Relaxed structures from a DFT study of a single Cu adatom on two layers of pseudomorphic Cu on Rh(111)

They can include metastable forms and reference structures, such as a clean host or a free molecule. Learned potentials proposed many of the starting structures, and made any amorphous part.

A clean slab (Cu32Rh48, net moment 8.4 μB), relaxed in r2SCAN+rVV10 with the first 32 atoms held:
80
Lattice="10.7147 0 0 5.3573 9.2792 0 0 0 24.2" pbc="T T F"
Rh 1.339 0.773 2
Rh 4.018 0.773 2
Rh 6.697 0.773 2
Rh 9.375 0.773 2
Rh 2.679 3.093 2
Rh 5.357 3.093 2
Rh 8.036 3.093 2
Rh 10.715 3.093 2
Rh 4.018 5.413 2
Rh 6.697 5.413 2
Rh 9.375 5.413 2
Rh 12.054 5.413 2
Rh 5.357 7.732 2
Rh 8.036 7.732 2
Rh 10.715 7.732 2
Rh 13.393 7.732 2
Rh 2.679 1.546 4.187
Rh 5.357 1.546 4.187
Rh 8.036 1.546 4.187
Rh 10.715 1.546 4.187
Rh 4.018 3.866 4.187
Rh 6.697 3.866 4.187
Rh 9.375 3.866 4.187
Rh 12.054 3.866 4.187
Rh 5.357 6.186 4.187
Rh 8.036 6.186 4.187
Rh 10.715 6.186 4.187
Rh 13.393 6.186 4.187
Rh 6.697 8.506 4.187
Rh 9.375 8.506 4.187
Rh 12.054 8.506 4.187
Rh 14.733 8.506 4.187
Rh 0 0 6.336
Rh 2.679 0 6.336
Rh 5.357 0 6.336
Rh 8.036 0 6.336
Rh 1.339 2.32 6.336
Rh 4.018 2.32 6.336
Rh 6.697 2.32 6.336
Rh 9.375 2.32 6.336
Rh 2.679 4.639 6.336
Rh 5.357 4.639 6.336
Rh 8.036 4.639 6.336
Rh 10.715 4.639 6.336
Rh 4.018 6.959 6.336
Rh 6.697 6.959 6.336
Rh 9.375 6.959 6.336
Rh 12.054 6.959 6.336
Cu 1.339 0.773 8.435
Cu 4.018 0.773 8.435
Cu 6.697 0.773 8.435
Cu 9.375 0.773 8.435
Cu 2.679 3.093 8.435
Cu 5.357 3.093 8.435
Cu 8.036 3.093 8.435
Cu 10.715 3.093 8.435
Cu 4.018 5.413 8.435
Cu 6.697 5.413 8.435
Cu 9.375 5.413 8.435
Cu 12.054 5.413 8.435
Cu 5.357 7.732 8.435
Cu 8.036 7.732 8.435
Cu 10.715 7.732 8.435
Cu 13.393 7.732 8.435
Cu 2.679 1.546 10.348
Cu 5.357 1.546 10.348
Cu 8.036 1.546 10.348
Cu 10.715 1.546 10.348
Cu 4.018 3.866 10.348
Cu 6.697 3.866 10.348
Cu 9.375 3.866 10.348
Cu 12.054 3.866 10.348
Cu 5.357 6.186 10.348
Cu 8.036 6.186 10.348
Cu 10.715 6.186 10.348
Cu 13.393 6.186 10.348
Cu 6.697 8.506 10.348
Cu 9.375 8.506 10.348
Cu 12.054 8.506 10.348
Cu 14.733 8.506 10.348

A clean slab (Cu32Rh48), relaxed in PBEsol with the first 32 atoms held:
80
Lattice="10.692 0 0 5.346 9.2596 0 0 0 24.1489" pbc="T T F"
Rh 1.337 0.771 1.996
Rh 4.01 0.771 1.996
Rh 6.683 0.771 1.996
Rh 9.355 0.771 1.996
Rh 2.673 3.086 1.996
Rh 5.346 3.086 1.996
Rh 8.019 3.086 1.996
Rh 10.692 3.086 1.996
Rh 4.01 5.401 1.996
Rh 6.683 5.401 1.996
Rh 9.355 5.401 1.996
Rh 12.028 5.401 1.996
Rh 5.346 7.716 1.996
Rh 8.019 7.716 1.996
Rh 10.692 7.716 1.996
Rh 13.365 7.716 1.996
Rh 2.673 1.543 4.178
Rh 5.346 1.543 4.178
Rh 8.019 1.543 4.178
Rh 10.692 1.543 4.178
Rh 4.01 3.858 4.178
Rh 6.683 3.858 4.178
Rh 9.355 3.858 4.178
Rh 12.028 3.858 4.178
Rh 5.346 6.173 4.178
Rh 8.019 6.173 4.178
Rh 10.692 6.173 4.178
Rh 13.365 6.173 4.178
Rh 6.683 8.488 4.178
Rh 9.355 8.488 4.178
Rh 12.028 8.488 4.178
Rh 14.701 8.488 4.178
Rh 0 0 6.318
Rh 2.673 0 6.318
Rh 5.346 0 6.318
Rh 8.019 0 6.318
Rh 1.337 2.315 6.318
Rh 4.01 2.315 6.318
Rh 6.683 2.315 6.318
Rh 9.355 2.315 6.318
Rh 2.673 4.63 6.318
Rh 5.346 4.63 6.318
Rh 8.019 4.63 6.318
Rh 10.692 4.63 6.318
Rh 4.01 6.944 6.318
Rh 6.683 6.944 6.318
Rh 9.355 6.944 6.318
Rh 12.028 6.944 6.318
Cu 1.337 0.771 8.417
Cu 4.01 0.771 8.417
Cu 6.683 0.771 8.417
Cu 9.355 0.771 8.417
Cu 2.673 3.086 8.417
Cu 5.346 3.086 8.417
Cu 8.019 3.086 8.417
Cu 10.692 3.086 8.417
Cu 4.01 5.401 8.417
Cu 6.683 5.401 8.417
Cu 9.355 5.401 8.417
Cu 12.028 5.401 8.417
Cu 5.346 7.716 8.417
Cu 8.019 7.716 8.417
Cu 10.692 7.716 8.417
Cu 13.365 7.716 8.417
Cu 2.673 1.543 10.336
Cu 5.346 1.543 10.336
Cu 8.019 1.543 10.336
Cu 10.692 1.543 10.336
Cu 4.01 3.858 10.336
Cu 6.683 3.858 10.336
Cu 9.355 3.858 10.336
Cu 12.028 3.858 10.336
Cu 5.346 6.173 10.336
Cu 8.019 6.173 10.336
Cu 10.692 6.173 10.336
Cu 13.365 6.173 10.336
Cu 6.683 8.488 10.336
Cu 9.355 8.488 10.336
Cu 12.028 8.488 10.336
Cu 14.701 8.488 10.336

A clean slab (Cu32Rh48), relaxed in RPBE with the first 32 atoms held:
80
Lattice="10.9002 0 0 5.4501 9.4399 0 0 0 24.6191" pbc="T T F"
Rh 1.363 0.786 2.035
Rh 4.088 0.786 2.035
Rh 6.813 0.786 2.035
Rh 9.538 0.786 2.035
Rh 2.725 3.146 2.035
Rh 5.45 3.146 2.035
Rh 8.175 3.146 2.035
Rh 10.9 3.146 2.035
Rh 4.088 5.506 2.035
Rh 6.813 5.506 2.035
Rh 9.538 5.506 2.035
Rh 12.263 5.506 2.035
Rh 5.45 7.866 2.035
Rh 8.175 7.866 2.035
Rh 10.9 7.866 2.035
Rh 13.625 7.866 2.035
Rh 2.725 1.573 4.26
Rh 5.45 1.573 4.26
Rh 8.175 1.573 4.26
Rh 10.9 1.573 4.26
Rh 4.088 3.933 4.26
Rh 6.813 3.933 4.26
Rh 9.538 3.933 4.26
Rh 12.263 3.933 4.26
Rh 5.45 6.293 4.26
Rh 8.175 6.293 4.26
Rh 10.9 6.293 4.26
Rh 13.625 6.293 4.26
Rh 6.813 8.653 4.26
Rh 9.538 8.653 4.26
Rh 12.263 8.653 4.26
Rh 14.988 8.653 4.26
Rh 0 0 6.438
Rh 2.725 0 6.438
Rh 5.45 0 6.438
Rh 8.175 0 6.438
Rh 1.363 2.36 6.438
Rh 4.088 2.36 6.438
Rh 6.813 2.36 6.438
Rh 9.538 2.36 6.438
Rh 2.725 4.72 6.438
Rh 5.45 4.72 6.438
Rh 8.175 4.72 6.438
Rh 10.9 4.72 6.438
Rh 4.088 7.08 6.438
Rh 6.813 7.08 6.438
Rh 9.538 7.08 6.438
Rh 12.263 7.08 6.438
Cu 1.363 0.786 8.598
Cu 4.088 0.786 8.598
Cu 6.813 0.786 8.598
Cu 9.538 0.786 8.598
Cu 2.725 3.146 8.598
Cu 5.45 3.146 8.598
Cu 8.175 3.146 8.598
Cu 10.9 3.146 8.598
Cu 4.088 5.506 8.598
Cu 6.813 5.506 8.598
Cu 9.538 5.506 8.598
Cu 12.263 5.506 8.598
Cu 5.45 7.866 8.598
Cu 8.175 7.866 8.598
Cu 10.9 7.866 8.598
Cu 13.625 7.866 8.598
Cu 2.725 1.573 10.597
Cu 5.45 1.573 10.597
Cu 8.175 1.573 10.597
Cu 10.9 1.573 10.597
Cu 4.088 3.933 10.597
Cu 6.813 3.933 10.597
Cu 9.538 3.933 10.597
Cu 12.263 3.933 10.597
Cu 5.45 6.293 10.597
Cu 8.175 6.293 10.597
Cu 10.9 6.293 10.597
Cu 13.625 6.293 10.597
Cu 6.813 8.653 10.597
Cu 9.538 8.653 10.597
Cu 12.263 8.653 10.597
Cu 14.988 8.653 10.597
